Relaxed structures: CdS0.125Te0.875/Cd0.875Mg0.125Se0.1875Te0.8125 on CdTe(110)

Each layer is strained to the substrate's lattice, and an alloy is one quasirandom cell.

Bulk Cd0.875Mg0.125Se0.1875Te0.8125, strained in its (110) plane (14 Cd, 2 Mg, 3 Se and 13 Te atoms), relaxed in r2SCAN+rVV10:
32
Lattice="9.232 0 0 0 13.056 0 0 0 8.9851" pbc="T T T"
Mg 4.485 6.373 1.15
Te 2.269 11.42 1.126
Cd 4.607 13.01 1.134
Cd 0.005 0.066 1.21
Se 2.302 4.935 1.166
Te 6.933 4.957 1.164
Cd 0.093 6.507 1.2
Te 6.958 11.44 1.157
Cd 2.22 3.255 3.282
Se 0.02 8.145 3.339
Te 4.605 8.134 3.314
Se 0.028 1.677 3.353
Te 4.6 1.685 3.353
Cd 7.027 3.17 3.353
Cd 2.225 9.692 3.367
Cd 7.017 9.657 3.354
Cd 0.011 0.085 5.525
Cd 0.002 6.602 5.525
Te 2.275 4.915 5.583
Te 6.958 4.919 5.579
Cd 4.616 6.508 5.611
Te 2.271 11.419 5.607
Te 6.956 11.431 5.579
Cd 4.602 13.029 5.597
Te 0.023 1.685 7.875
Te 4.595 1.68 7.872
Cd 6.934 3.286 7.879
Te 4.579 8.134 7.93
Te 0.039 8.168 7.88
Mg 2.309 9.784 7.861
Cd 6.923 9.759 7.873
Cd 2.298 3.369 7.96

A superlattice of the two layers (60 Cd, 4 Mg, 4 S, 6 Se and 54 Te atoms), relaxed in r2SCAN:
128
Lattice="9.232 0 0 0 13.056 0 0 0 35.9682" pbc="T T T"
Cd 4.619 6.479 1.14
Cd 9.226 6.521 1.08
Te 2.27 11.487 1.126
Cd 4.605 0.022 1.159
Te 2.282 4.864 1.219
Te 6.946 4.86 1.159
Te 6.958 11.501 1.22
Cd 0.014 0.159 1.34
S 0.041 1.702 3.439
Te 4.59 1.727 3.41
Cd 7.093 3.116 3.408
Te 0.024 8.116 3.408
Te 4.589 8.116 3.435
Cd 6.922 9.725 3.43
Cd 2.308 9.778 3.363
Cd 2.159 3.249 3.568
Cd 0.005 0.132 5.501
S 2.28 4.853 5.631
Te 6.943 4.894 5.6
Cd 4.441 6.323 5.63
Cd 0.165 6.361 5.636
Te 2.274 11.482 5.608
Te 6.962 11.485 5.635
Cd 4.617 13.047 5.626
Cd 2.294 3.386 7.762
Te 0.032 1.682 7.881
Te 4.577 1.695 7.874
Cd 6.926 3.251 7.876
Te 0.023 8.129 7.853
Te 4.595 8.12 7.86
Cd 2.298 9.806 7.889
Cd 6.936 9.771 7.889
Cd 4.608 0.026 10.161
Te 2.284 4.854 10.194
Te 6.947 4.859 10.183
Cd 0.003 6.513 10.152
Cd 4.612 6.468 10.163
Te 2.274 11.494 10.159
Te 6.961 11.487 10.171
Cd 0.018 0.165 10.304
S 0.041 1.69 12.417
Te 4.597 1.715 12.425
Cd 7.097 3.107 12.412
Te 4.598 8.13 12.434
Cd 2.313 9.782 12.391
Cd 6.923 9.756 12.423
Cd 2.162 3.237 12.548
Te 0.021 8.134 12.451
Cd 0.008 0.145 14.496
S 2.284 4.847 14.616
Te 6.942 4.886 14.598
Cd 4.443 6.321 14.613
Te 2.278 11.492 14.631
Cd 4.618 0.012 14.661
Cd 0.166 6.348 14.652
Te 6.961 11.486 14.651
Cd 2.301 3.464 16.804
Cd 6.925 9.675 16.842
Te 0.048 1.738 16.852
Te 4.566 1.732 16.91
Cd 6.926 3.285 16.908
Te 4.573 8.037 16.886
Te 0.043 8.075 16.895
Cd 2.31 9.76 16.863
Se 2.301 4.926 19.085
Mg 4.463 6.365 19.134
Te 2.271 11.428 19.143
Te 6.962 11.419 19.085
Cd 4.613 13.008 19.122
Cd 0.005 0.074 19.159
Te 6.92 4.968 19.167
Cd 0.102 6.491 19.232
Cd 2.223 3.255 21.207
Se 0.027 1.672 21.316
Te 4.604 1.681 21.341
Cd 7.027 3.173 21.338
Te 4.604 8.136 21.279
Se 0.015 8.154 21.343
Cd 7.014 9.669 21.319
Cd 2.224 9.687 21.372
Cd 0.012 0.088 23.499
Te 2.276 4.906 23.527
Cd 0.004 6.597 23.517
Te 6.956 11.433 23.55
Te 6.956 4.92 23.568
Cd 4.612 6.509 23.577
Te 2.271 11.423 23.604
Cd 4.603 13.029 23.583
Mg 2.312 9.789 25.847
Cd 6.924 9.759 25.845
Te 0.021 1.686 25.852
Te 4.595 1.68 25.853
Cd 6.93 3.288 25.866
Cd 2.299 3.37 25.914
Te 4.574 8.137 25.898
Te 0.046 8.177 25.859
Se 2.303 4.939 28.105
Te 6.921 4.965 28.129
Mg 4.475 6.379 28.093
Te 2.269 11.42 28.093
Te 6.957 11.439 28.117
Cd 4.607 13.01 28.098
Cd 0.004 0.07 28.178
Cd 0.09 6.505 28.151
Cd 2.221 3.268 30.231
Se 0.029 1.684 30.325
Te 4.597 1.692 30.311
Cd 7.024 3.18 30.32
Se 0.02 8.14 30.288
Te 4.599 8.121 30.266
Cd 7.014 9.642 30.307
Cd 2.223 9.685 30.328
Cd 0.01 0.072 32.489
Te 2.272 4.917 32.542
Cd 0.002 6.613 32.482
Te 6.959 11.429 32.518
Cd 4.604 13.006 32.531
Te 6.958 4.929 32.551
Cd 4.612 6.515 32.581
Te 2.269 11.409 32.569
Te 4.614 1.636 34.804
Cd 2.296 3.266 34.848
Cd 6.93 3.261 34.817
Te 0.025 8.23 34.802
Te 9.229 1.626 34.869
Te 4.597 8.22 34.86
Mg 2.299 9.834 34.858
Cd 6.936 9.855 34.874
